Relaxed structures: Fm-3m CaS(100) on P-4m2 InGaAs2(100) [zincblende (110)]

3 cells of CaS(100) on 2 of InGaAs2(100), with [011] along [010]; the film is strained by +2.7% and −1.7% in the plane and +0.0% along its normal. The learned potential PET-MAD placed the film on the substrate, for up to three pairs of terminations. DFT then relaxed up to 6 Å on each side of the interface, with the rest of the substrate held and the rest of the film rigid, and the same atoms of each slab alone.

The interface (24 As, 21 Ca, 12 Ga, 12 In and 21 S atoms), relaxed in r2SCAN+rVV10:
90
Lattice="4.1287 0 0 0 11.8581 0 0 0 56" pbc="T T F"
As 4.125 1.472 6.59
As 4.125 7.401 6.59
Ga 2.061 2.571 7.358
Ga 2.061 8.5 7.358
In 0.001 0.029 8.824
In 0.001 5.958 8.824
As 2.063 4.346 9.019
As 2.063 10.274 9.019
As 0.002 1.565 10.995
As 0.002 7.494 10.995
Ga 2.066 2.944 11.061
Ga 2.066 8.873 11.061
In 0 0 13.096
As 2.064 4.327 13.096
In 0 5.929 13.096
As 2.064 10.256 13.096
As 0 1.602 15.161
Ga 2.064 2.965 15.161
As 0 7.531 15.161
Ga 2.064 8.893 15.161
In 0 0 17.225
As 2.064 4.327 17.225
In 0 5.929 17.225
As 2.064 10.256 17.225
As 0 1.602 19.289
Ga 2.064 2.965 19.289
As 0 7.531 19.289
Ga 2.064 8.893 19.289
In 0 0 21.354
As 2.064 4.327 21.354
In 0 5.929 21.354
As 2.064 10.256 21.354
As 0 1.602 23.418
Ga 2.064 2.965 23.418
As 0 7.531 23.418
Ga 2.064 8.893 23.418
As 2.062 4.419 25.399
As 2.063 10.222 25.479
In 4.127 11.819 25.474
In 4.126 6.026 25.57
Ga 2.061 2.971 27.342
As 4.125 1.637 27.472
Ga 2.062 8.984 27.622
As 4.126 7.581 27.747
In 4.122 0.019 29.509
As 2.059 4.066 29.468
In 4.124 5.577 29.492
As 2.058 10.288 29.682
S 4.121 1.315 32.109
Ca 2.057 3.355 32.264
S 4.121 5.491 32.285
Ca 2.056 7.478 32.436
Ca 2.057 11.176 32.458
S 4.121 9.296 32.597
S 2.056 3.377 35.118
Ca 4.12 1.399 35.171
Ca 4.12 5.38 35.179
S 2.056 7.313 35.247
S 2.056 11.329 35.25
Ca 4.12 9.311 35.279
S 4.12 1.411 38.044
Ca 2.056 3.387 38.044
S 4.12 5.364 38.044
Ca 2.056 7.34 38.044
S 4.12 9.316 38.044
Ca 2.056 11.293 38.044
Ca 4.12 1.411 40.887
S 2.056 3.387 40.887
Ca 4.12 5.364 40.887
S 2.056 7.34 40.887
Ca 4.12 9.316 40.887
S 2.056 11.293 40.887
S 4.12 1.411 43.729
Ca 2.056 3.387 43.729
S 4.12 5.364 43.729
Ca 2.056 7.34 43.729
S 4.12 9.316 43.729
Ca 2.056 11.293 43.729
S 2.055 3.387 46.546
S 2.055 7.34 46.546
S 2.055 11.293 46.546
Ca 4.122 1.411 46.581
Ca 4.122 5.364 46.581
Ca 4.122 9.316 46.581
Ca 2.058 3.385 49.332
Ca 2.058 7.338 49.332
Ca 2.058 11.29 49.332
S 4.122 1.41 49.414
S 4.122 5.362 49.414
S 4.122 9.315 49.414

The strained slab of Fm-3m CaS(100) alone (21 Ca and 21 S atoms), relaxed in r2SCAN+rVV10:
42
Lattice="4.1287 0 0 0 11.8581 0 0 0 30.24" pbc="T T F"
S 4.12 1.417 6.591
S 4.12 5.37 6.591
S 4.12 9.322 6.591
Ca 2.056 3.393 6.685
Ca 2.055 7.346 6.685
Ca 2.056 11.299 6.685
Ca 4.12 1.417 9.433
Ca 4.12 5.37 9.433
Ca 4.12 9.323 9.433
S 2.055 3.394 9.455
S 2.055 7.346 9.455
S 2.055 11.299 9.455
S 4.12 1.418 12.278
Ca 2.055 3.394 12.278
S 4.12 5.37 12.278
Ca 2.055 7.347 12.278
S 4.12 9.323 12.278
Ca 2.055 11.3 12.278
Ca 4.12 1.418 15.121
S 2.055 3.394 15.121
Ca 4.12 5.37 15.121
S 2.055 7.347 15.121
Ca 4.12 9.323 15.121
S 2.055 11.3 15.121
S 4.12 1.418 17.963
Ca 2.055 3.394 17.963
S 4.12 5.37 17.963
Ca 2.055 7.347 17.963
S 4.12 9.323 17.963
Ca 2.055 11.3 17.963
Ca 4.121 1.417 20.815
S 2.054 3.394 20.78
Ca 4.121 5.37 20.815
S 2.054 7.346 20.78
Ca 4.121 9.323 20.815
S 2.054 11.299 20.78
S 4.122 1.416 23.648
Ca 2.057 3.392 23.566
S 4.122 5.369 23.648
Ca 2.057 7.344 23.566
S 4.122 9.322 23.648
Ca 2.057 11.297 23.566

The interface (24 As, 21 Ca, 12 Ga, 12 In and 21 S atoms), relaxed in r2SCAN+rVV10:
90
Lattice="4.1287 0 0 0 11.8581 0 0 0 56" pbc="T T F"
As 2.058 4.101 6.597
As 2.058 10.031 6.597
In 4.123 5.509 7.235
In 4.123 11.438 7.235
As 0 1.605 8.843
Ga 2.066 2.978 8.797
As 0 7.534 8.843
Ga 2.066 8.907 8.797
As 2.065 4.307 10.912
In 0.001 5.923 10.935
As 2.065 10.236 10.912
In 0.001 11.852 10.935
As 0 1.602 12.985
Ga 2.064 2.965 12.985
As 0 7.531 12.985
Ga 2.064 8.893 12.985
In 0 0 15.049
As 2.064 4.327 15.049
In 0 5.929 15.049
As 2.064 10.256 15.049
As 0 1.602 17.113
Ga 2.064 2.965 17.113
As 0 7.531 17.113
Ga 2.064 8.893 17.113
In 0 0 19.178
As 2.064 4.327 19.178
In 0 5.929 19.178
As 2.064 10.256 19.178
As 0 1.602 21.242
Ga 2.064 2.965 21.242
As 0 7.531 21.242
Ga 2.064 8.893 21.242
In 0 0 23.306
As 2.064 4.327 23.306
In 0 5.929 23.306
As 2.064 10.256 23.306
Ga 2.063 8.842 25.302
As 4.127 1.625 25.366
Ga 2.063 3.003 25.428
As 4.127 7.48 25.397
As 2.061 10.278 27.29
In 4.125 0.01 27.419
In 4.125 5.896 27.508
As 2.061 4.304 27.576
Ga 2.057 8.528 28.937
As 4.124 1.385 29.569
Ga 2.059 2.696 29.562
As 4.122 7.458 29.697
S 2.059 3.381 31.941
Ca 4.123 5.417 32.277
Ca 4.122 1.168 32.405
S 2.058 11.121 32.424
Ca 4.123 9.178 32.466
S 2.058 7.253 32.554
S 4.122 1.332 35.189
Ca 2.058 3.284 35.203
S 4.122 5.196 35.161
Ca 2.058 11.151 35.217
Ca 2.058 7.216 35.253
S 4.122 9.2 35.27
Ca 4.122 1.288 38.047
S 2.058 3.265 38.047
Ca 4.122 5.241 38.047
S 2.058 7.217 38.047
Ca 4.122 9.194 38.047
S 2.058 11.17 38.047
S 4.122 1.288 40.89
Ca 2.058 3.265 40.89
S 4.122 5.241 40.89
Ca 2.058 7.217 40.89
S 4.122 9.194 40.89
Ca 2.058 11.17 40.89
Ca 4.122 1.288 43.733
S 2.058 3.265 43.733
Ca 4.122 5.241 43.733
S 2.058 7.217 43.733
Ca 4.122 9.194 43.733
S 2.058 11.17 43.733
S 4.121 1.288 46.549
S 4.121 5.241 46.549
S 4.121 9.194 46.549
Ca 2.059 3.264 46.585
Ca 2.059 7.217 46.585
Ca 2.059 11.17 46.585
Ca 4.124 1.286 49.335
Ca 4.124 5.239 49.335
Ca 4.124 9.191 49.335
S 2.059 3.263 49.417
S 2.059 7.216 49.417
S 2.059 11.169 49.417
